Relaxed surfaces of FeBeF4 (Cmcm)

Miller indices refer to the conventional cell with roughly a = 5.3 Å, b = 7.7 Å, c = 6.5 Å. A slab's termination, or an adsorbate's site, needn't be the most stable one. Unless it was free, the lattice is the bulk crystal's, which may come from another functional.

A (112) slab (8 Be, 32 F and 8 Fe atoms, net moment 32 μB), relaxed in r2SCAN+rVV10:
48
Lattice="4.6733 0 0 -1.3897 10.9472 0 0 0 25.3952" pbc="T T F"
F 3.529 8.664 7.616
F 1.723 10.642 7.753
F 3.229 2.743 8.247
F 3.968 5.249 8.34
Be 2.914 9.908 8.384
F 0.63 0.1 8.719
Fe 2.185 1.203 8.695
Fe 3.391 7.074 8.738
Be 3.972 3.855 9.069
F 0.7 3.258 9.384
F 1.628 6.562 9.56
F 2.506 9.162 9.678
F 3.22 4.106 10.398
F -0.502 7.212 10.662
F 2.286 1.422 10.768
Be 0.981 6.758 10.938
F 0.123 10.032 11.2
Fe 1.605 3.425 11.255
Fe 3.215 8.943 11.6
Be 2.258 0.253 11.848
F 1.038 5.428 11.756
F 1.629 7.817 11.846
F 2.311 10.76 12.241
F 0.072 2.748 12.27
F 1.57 0.75 13.125
F 2.614 3.685 13.154
Be 4.057 3.244 13.547
F 3.296 6.628 13.549
F -0.786 9.017 13.639
Fe 1.71 5.501 13.795
Fe 0.037 0.073 14.141
F 0.129 4.413 14.195
Be -0.729 7.687 14.457
F 4.029 2.075 14.627
F 0.755 7.233 14.733
F 1.706 10.338 14.997
F 2.419 5.283 15.717
F 3.298 7.883 15.835
F 0.942 0.24 16.011
Be 0.953 10.59 16.326
Fe 4.13 2.295 16.7
F 1.011 3.397 16.676
Fe 1.534 7.371 16.657
Be 2.012 4.536 17.011
F 3.086 0.755 17.148
F 0.958 9.195 17.055
F 3.202 3.802 17.642
F 1.396 5.781 17.779

A (111) slab (6 Be, 24 F and 6 Fe atoms, net moment 24 μB), relaxed in r2SCAN+rVV10 with the first 12 atoms held:
36
Lattice="4.6733 0 0 1.6418 7.9 0 0 0 24.0791" pbc="T T F"
F 1.042 4.478 10.713
Fe 1.642 2.423 10.832
F 2.242 0.369 10.952
F 4.738 2.119 11.942
F 3.219 6.067 11.944
Be 3.913 7.402 12.254
F 2.59 3.241 12.573
Fe 1.642 5.162 12.654
F 5.367 7.083 12.735
Be 4.044 2.921 13.054
F 1.577 0.305 13.366
F 4.738 4.256 13.364
F 3.06 6.612 7.108
F 3.896 3.004 7.361
Fe 3.294 4.806 7.535
F 3.111 0.731 8.215
F 1.382 4.646 8.197
Be 3.875 2.004 8.571
Fe 3.254 7.606 8.944
F 0.627 1.62 9.089
F 4.079 5.656 9.26
Be 5.597 5.392 9.468
F 3.171 2.819 9.694
F 1.639 6.73 9.676
F 3.971 2.057 14.334
F 2.271 5.64 14.616
Fe 1.769 7.721 14.591
F 1.713 2.326 15.569
F 3.233 0.247 15.676
Be 3.113 1.757 15.683
F 4.363 5.377 16.071
Be 2.886 5.781 16.118
Fe 5.323 3.733 16.446
F 2.557 7.226 16.402
F 3.892 2.481 16.793
F 2.169 4.756 17.024

A (110) slab (6 Be, 24 F and 6 Fe atoms, net moment 24 μB), relaxed in r2SCAN+rVV10:
36
Lattice="4.6733 0 0 0 6.5776 0 0 0 26.0385" pbc="T T F"
F 4.178 1.644 7.526
F 1.405 3.659 7.451
Be 2.11 4.933 7.54
F 1.405 6.208 7.451
F 3.575 4.933 7.783
Fe 4.54 0.1 8.679
Fe 4.54 3.189 8.679
F 2.909 0.342 9.78
F 2.909 2.947 9.78
F 0.559 4.933 9.826
F 0.775 1.644 9.85
Be 2.266 1.644 10.293
Be 0.618 4.933 11.407
F 2.409 1.644 11.848
F 4.592 3.649 11.889
F 4.592 6.217 11.889
F 2.064 4.933 12.003
Fe 3.031 0 13.019
Fe 3.031 3.289 13.019
F 3.999 1.644 14.036
F 1.471 0.36 14.15
F 1.471 2.928 14.15
F 3.654 4.933 14.19
Be 0.771 1.644 14.632
Be 3.797 4.933 15.746
F 0.831 1.644 16.212
F 0.615 4.933 16.188
F 3.154 3.631 16.258
F 3.154 6.236 16.258
Fe 1.523 3.389 17.359
Fe 1.523 6.477 17.359
F 2.488 1.644 18.256
Be 3.953 1.644 18.498
F 1.885 4.933 18.513
F 4.658 0.37 18.588
F 4.658 2.919 18.588

A (010) slab (12 Be, 48 F and 12 Fe atoms, net moment 48 μB), relaxed in r2SCAN+rVV10:
72
Lattice="6.5776 0 0 0 10.646 0 0 0 25.6641" pbc="T T F"
F 4.929 1.365 7.262
F 4.928 3.958 7.264
F 4.937 6.688 7.262
F 4.939 9.281 7.264
Be 4.93 2.661 8.001
Be 4.936 7.984 8.001
Fe 4.933 0.001 8.69
Fe 4.934 5.324 8.69
F 3.689 2.658 9.023
F 6.173 2.66 9.02
F 3.693 7.983 9.02
F 6.177 7.981 9.023
F 0.282 -0.001 9.133
F 0.286 5.321 9.128
F 3.007 5.322 9.133
F 3.003 10.644 9.128
Be 1.644 0 9.853
Be 1.644 5.323 9.853
F 1.645 1.304 10.744
F 1.643 4.019 10.745
F 1.644 6.626 10.744
F 1.645 9.342 10.745
Fe 0.018 2.662 10.888
Fe 3.27 2.662 10.891
Fe 0.019 7.985 10.891
Fe 3.271 7.985 10.888
F 4.933 1.262 11.078
F 4.934 4.061 11.077
F 4.934 6.585 11.078
F 4.932 9.384 11.077
Be 4.932 0 12.016
Be 4.934 5.323 12.016
F 3.645 0 12.842
F 6.221 -0.001 12.84
F 0.357 2.661 12.822
F 2.932 2.662 12.824
F 3.646 5.322 12.84
F 6.221 5.323 12.842
F 0.357 7.985 12.824
F 2.932 7.984 12.822
Be 1.644 2.662 13.648
Be 1.645 7.985 13.648
F 1.644 1.399 14.586
F 1.643 3.923 14.587
F 1.645 6.722 14.586
F 1.645 9.246 14.587
Fe 3.307 -0.001 14.776
Fe 6.559 0 14.773
Fe 3.308 5.323 14.773
Fe 6.559 5.322 14.776
F 4.934 1.358 14.92
F 4.934 3.966 14.92
F 4.933 6.681 14.92
F 4.932 9.289 14.92
Be 4.933 2.662 15.811
Be 4.933 7.985 15.811
F 3.571 2.662 16.531
F 6.292 2.663 16.536
F 3.574 7.986 16.536
F 6.295 7.985 16.531
F 0.401 0.003 16.641
F 2.884 0.001 16.644
F 0.404 5.324 16.644
F 2.888 5.326 16.641
Fe 1.644 2.66 16.974
Fe 1.645 7.983 16.974
Be 1.641 0.001 17.663
Be 1.648 5.324 17.663
F 1.641 1.296 18.402
F 1.65 4.027 18.4
F 1.648 6.619 18.402
F 1.639 9.35 18.4
